Relaxed structures: Cd(0001) on TiAl-ended Ti3AlC(001) (antiperovskite structure)

The metal film is strained to fit the substrate, and the learned potential PET-MAD placed it. DFT then relaxed the substrate's upper half and the film's two nearest planes, with the rest of the film rigid.

The interface (14 Al, 14 C, 64 Cd and 42 Ti atoms), relaxed in r2SCAN+rVV10:
134
Lattice="4.1604 4.1604 0 -16.6415 12.4811 0 0 0 28.3668" pbc="T T F"
C -2.08 2.08 5.5
C 2.08 2.08 5.5
C -6.24 6.241 5.5
C -2.08 6.241 5.5
C -10.401 10.401 5.5
C -6.24 10.401 5.5
C -10.401 14.562 5.5
Ti 0 2.08 5.815
Ti -2.08 4.16 5.813
Ti 2.08 4.16 5.813
Ti -8.321 6.241 5.815
Ti -4.16 6.241 5.815
Ti 0 6.241 5.815
Ti -10.401 8.321 5.813
Ti -6.241 8.321 5.813
Ti -2.08 8.321 5.813
Ti -12.481 10.401 5.815
Ti -8.321 10.401 5.815
Ti -14.561 12.481 5.813
Ti -10.401 12.481 5.813
Ti -12.481 14.561 5.815
Al 0 0 7.747
Ti -2.08 2.08 7.747
Ti 2.08 2.08 7.747
Al -4.16 4.16 7.747
Al 0 4.16 7.747
Ti -6.241 6.241 7.747
Ti -2.08 6.241 7.747
Al -8.321 8.321 7.747
Al -4.16 8.321 7.747
Ti -10.401 10.401 7.747
Ti -6.241 10.401 7.747
Al -12.481 12.481 7.747
Al -8.321 12.481 7.747
Ti -10.401 14.561 7.747
C -2.085 2.081 9.834
Ti 0.001 2.078 9.791
Ti -2.09 4.168 9.785
Ti 2.07 4.155 9.818
C -6.238 6.247 9.824
Ti -4.159 6.261 9.794
Ti -0.007 6.252 9.809
Ti -10.387 8.324 9.805
Ti -6.244 8.324 9.809
Ti -2.084 8.327 9.801
Ti -12.453 10.401 9.825
C -10.38 10.406 9.84
Ti -8.305 10.409 9.812
C -6.229 10.405 9.83
Ti -4.156 10.395 9.808
Ti -14.533 12.482 9.821
Ti -10.361 12.486 9.835
Ti -12.468 14.552 9.831
C -10.382 14.564 9.828
C -2.083 6.249 9.853
C -14.549 14.559 9.858
Al -4.189 4.172 11.668
Al 0.003 4.199 11.657
Al -8.323 8.307 11.724
Al -4.145 8.36 11.732
Al -12.486 16.626 11.667
Al -12.414 12.474 11.781
Al -8.252 12.473 11.796
Ti -2.063 2.142 11.921
Ti 1.925 2.074 11.948
Ti -2.11 6.213 11.944
Ti -6.284 6.345 11.903
Ti -10.292 10.392 11.941
Ti -6.265 10.351 11.918
Ti -10.179 14.549 11.914
Cd -12.225 14.557 13.798
Cd -4.251 6.831 14.149
Cd -10.103 8.345 14.108
Cd -10.32 12.485 14.093
Cd -0.656 3.479 14.212
Cd -2.103 8.851 14.231
Cd -12.249 10.244 14.151
Cd -8.165 10.584 14.2
Cd -14.124 12.324 14.171
Cd -0.16 0.695 14.32
Cd -3.427 4.051 14.302
Cd -6.976 7.905 14.308
Cd -4.79 9.87 14.387
Cd 1.329 5.483 14.716
Cd 1.979 2.642 14.91
Cd -1.454 6.182 14.852
Cd -11.877 12.656 16.754
Cd -8.306 9.061 16.886
Cd -13.937 10.561 16.915
Cd -9.056 11.9 16.932
Cd -4.676 5.449 16.982
Cd -5.45 8.301 16.998
Cd -6.23 11.161 17.049
Cd -12.611 15.5 17.04
Cd -7.533 6.235 17.082
Cd -11.131 9.817 17.114
Cd -0.952 1.732 17.166
Cd -1.834 4.587 17.235
Cd 0.25 6.762 17.23
Cd -2.642 7.567 17.186
Cd 1.038 3.872 17.291
Cd -14.706 13.369 17.256
Cd 0.234 0.553 19.82
Cd 2.314 2.633 19.82
Cd -0.546 3.414 19.82
Cd -3.406 4.194 19.82
Cd -6.267 4.974 19.82
Cd 1.534 5.494 19.82
Cd -1.326 6.274 19.82
Cd -4.186 7.054 19.82
Cd -7.047 7.834 19.82
Cd -9.907 8.614 19.82
Cd -4.967 9.914 19.82
Cd -7.827 10.694 19.82
Cd -10.687 11.474 19.82
Cd -13.547 12.254 19.82
Cd -8.607 13.554 19.82
Cd -11.467 14.335 19.82
Cd -0.98 1.767 22.605
Cd 1.101 3.847 22.605
Cd -1.76 4.627 22.605
Cd -4.62 5.407 22.605
Cd -7.48 6.187 22.605
Cd 0.321 6.707 22.605
Cd -2.54 7.487 22.605
Cd -5.4 8.267 22.605
Cd -8.26 9.047 22.605
Cd -11.12 9.827 22.605
Cd -13.981 10.608 22.605
Cd -6.18 11.128 22.605
Cd -9.04 11.908 22.605
Cd -11.901 12.688 22.605
Cd -14.761 13.468 22.605
Cd -12.681 15.548 22.605

The strained film alone (64 Cd atoms), relaxed in r2SCAN+rVV10:
64
Lattice="4.1604 4.1604 0 -16.6415 12.4811 0 0 0 28.3668" pbc="T T F"
Cd -1.336 6.293 14.25
Cd 0.235 0.553 14.255
Cd 2.29 2.657 14.286
Cd -0.565 3.422 14.268
Cd -3.423 4.223 14.259
Cd -6.263 5.016 14.264
Cd 1.522 5.517 14.254
Cd -4.188 7.098 14.289
Cd -7.05 7.858 14.276
Cd -9.908 8.602 14.292
Cd -4.959 9.927 14.263
Cd -7.845 10.693 14.282
Cd -10.656 11.508 14.294
Cd -13.521 12.274 14.279
Cd -8.554 13.574 14.252
Cd -11.426 14.343 14.261
Cd 1.085 3.872 17.038
Cd -1.775 4.657 17.04
Cd 0.3 6.736 17.049
Cd -2.552 7.516 17.044
Cd -14 10.631 17.032
Cd -0.998 1.795 17.062
Cd -4.633 5.436 17.073
Cd -7.491 6.216 17.067
Cd -5.415 8.297 17.072
Cd -8.278 9.073 17.086
Cd -11.141 9.853 17.054
Cd -6.193 11.149 17.061
Cd -9.058 11.929 17.085
Cd -11.921 12.714 17.087
Cd -14.782 13.492 17.053
Cd -12.698 15.574 17.061
Cd 0.234 0.553 19.82
Cd 2.314 2.633 19.82
Cd -0.546 3.414 19.82
Cd -3.406 4.194 19.82
Cd -6.267 4.974 19.82
Cd 1.534 5.494 19.82
Cd -1.326 6.274 19.82
Cd -4.186 7.054 19.82
Cd -7.047 7.834 19.82
Cd -9.907 8.614 19.82
Cd -4.967 9.914 19.82
Cd -7.827 10.694 19.82
Cd -10.687 11.474 19.82
Cd -13.547 12.254 19.82
Cd -8.607 13.554 19.82
Cd -11.467 14.335 19.82
Cd -0.98 1.767 22.605
Cd 1.101 3.847 22.605
Cd -1.76 4.627 22.605
Cd -4.62 5.407 22.605
Cd -7.48 6.187 22.605
Cd 0.321 6.707 22.605
Cd -2.54 7.487 22.605
Cd -5.4 8.267 22.605
Cd -8.26 9.047 22.605
Cd -11.12 9.827 22.605
Cd -13.981 10.608 22.605
Cd -6.18 11.128 22.605
Cd -9.04 11.908 22.605
Cd -11.901 12.688 22.605
Cd -14.761 13.468 22.605
Cd -12.681 15.548 22.605

The substrate's slab alone (14 Al, 14 C and 42 Ti atoms), relaxed in r2SCAN+rVV10:
70
Lattice="4.1604 4.1604 0 -16.6415 12.4811 0 0 0 28.3668" pbc="T T F"
C -2.08 2.08 5.5
C 2.08 2.08 5.5
C -6.24 6.241 5.5
C -2.08 6.241 5.5
C -10.401 10.401 5.5
C -6.24 10.401 5.5
C -10.401 14.562 5.5
Ti 0 2.08 5.815
Ti -2.08 4.16 5.813
Ti 2.08 4.16 5.813
Ti -8.321 6.241 5.815
Ti -4.16 6.241 5.815
Ti 0 6.241 5.815
Ti -10.401 8.321 5.813
Ti -6.241 8.321 5.813
Ti -2.08 8.321 5.813
Ti -12.481 10.401 5.815
Ti -8.321 10.401 5.815
Ti -14.561 12.481 5.813
Ti -10.401 12.481 5.813
Ti -12.481 14.561 5.815
Al 0 0 7.747
Ti -2.08 2.08 7.747
Ti 2.08 2.08 7.747
Al -4.16 4.16 7.747
Al 0 4.16 7.747
Ti -6.241 6.241 7.747
Ti -2.08 6.241 7.747
Al -8.321 8.321 7.747
Al -4.16 8.321 7.747
Ti -10.401 10.401 7.747
Ti -6.241 10.401 7.747
Al -12.481 12.481 7.747
Al -8.321 12.481 7.747
Ti -10.401 14.561 7.747
C -2.08 2.08 9.827
Ti 0 2.08 9.827
C 2.08 2.08 9.827
Ti -2.08 4.16 9.827
Ti 2.08 4.16 9.827
Ti -8.321 6.241 9.827
C -6.241 6.241 9.827
Ti -4.16 6.241 9.827
C -2.08 6.241 9.827
Ti 0 6.241 9.827
Ti -10.401 8.321 9.827
Ti -6.241 8.321 9.827
Ti -2.08 8.321 9.827
Ti -12.481 10.401 9.827
C -10.401 10.401 9.827
Ti -8.321 10.401 9.827
C -6.241 10.401 9.827
Ti -14.561 12.481 9.827
Ti -10.401 12.481 9.827
Ti -12.481 14.561 9.827
C -10.401 14.561 9.827
Al 0 0 11.765
Al -4.16 4.16 11.765
Al 0 4.16 11.765
Al -8.321 8.321 11.765
Al -4.161 8.321 11.765
Al -12.481 12.481 11.765
Al -8.321 12.481 11.765
Ti -2.081 2.08 11.875
Ti 2.08 2.08 11.875
Ti -6.241 6.241 11.875
Ti -2.081 6.241 11.875
Ti -10.401 10.401 11.875
Ti -6.241 10.401 11.875
Ti -10.401 14.561 11.875

The strained film alone (64 Cd atoms), relaxed in r2SCAN+rVV10:
64
Lattice="4.1604 4.1604 0 -16.6415 12.4811 0 0 0 28.3668" pbc="T T F"
Cd 0.052 0.581 14.121
Cd 2.132 2.661 14.121
Cd -0.728 3.442 14.121
Cd -3.589 4.222 14.121
Cd -6.449 5.002 14.121
Cd 1.352 5.522 14.121
Cd -1.508 6.302 14.121
Cd -4.369 7.082 14.121
Cd -7.229 7.862 14.121
Cd -10.089 8.642 14.121
Cd -5.149 9.942 14.121
Cd -8.009 10.722 14.121
Cd -10.869 11.502 14.121
Cd -13.73 12.282 14.121
Cd -8.789 13.582 14.121
Cd -11.649 14.363 14.121
Cd -1.183 1.807 16.921
Cd 0.897 3.887 16.921
Cd -1.963 4.667 16.921
Cd -4.823 5.447 16.921
Cd -7.684 6.227 16.921
Cd 0.117 6.747 16.921
Cd -2.743 7.527 16.921
Cd -5.603 8.308 16.921
Cd -8.464 9.088 16.921
Cd -11.324 9.868 16.921
Cd -14.184 10.648 16.921
Cd -6.384 11.168 16.921
Cd -9.244 11.948 16.921
Cd -12.104 12.728 16.921
Cd -14.964 13.508 16.921
Cd -12.884 15.588 16.921
Cd 0.049 0.585 19.674
Cd 2.129 2.665 19.674
Cd -0.732 3.445 19.674
Cd -3.592 4.225 19.674
Cd -6.452 5.005 19.674
Cd 1.349 5.525 19.674
Cd -1.512 6.305 19.674
Cd -4.372 7.085 19.674
Cd -7.232 7.865 19.674
Cd -10.092 8.645 19.674
Cd -5.152 9.945 19.674
Cd -8.012 10.726 19.674
Cd -10.872 11.506 19.674
Cd -13.733 12.286 19.674
Cd -8.792 13.586 19.674
Cd -11.653 14.366 19.674
Cd -1.165 1.798 22.459
Cd 0.915 3.878 22.459
Cd -1.945 4.658 22.459
Cd -4.805 5.438 22.459
Cd -7.666 6.218 22.459
Cd 0.135 6.738 22.459
Cd -2.725 7.519 22.459
Cd -5.585 8.299 22.459
Cd -8.446 9.079 22.459
Cd -11.306 9.859 22.459
Cd -14.166 10.639 22.459
Cd -6.365 11.159 22.459
Cd -9.226 11.939 22.459
Cd -12.086 12.719 22.459
Cd -14.946 13.499 22.459
Cd -12.866 15.579 22.459
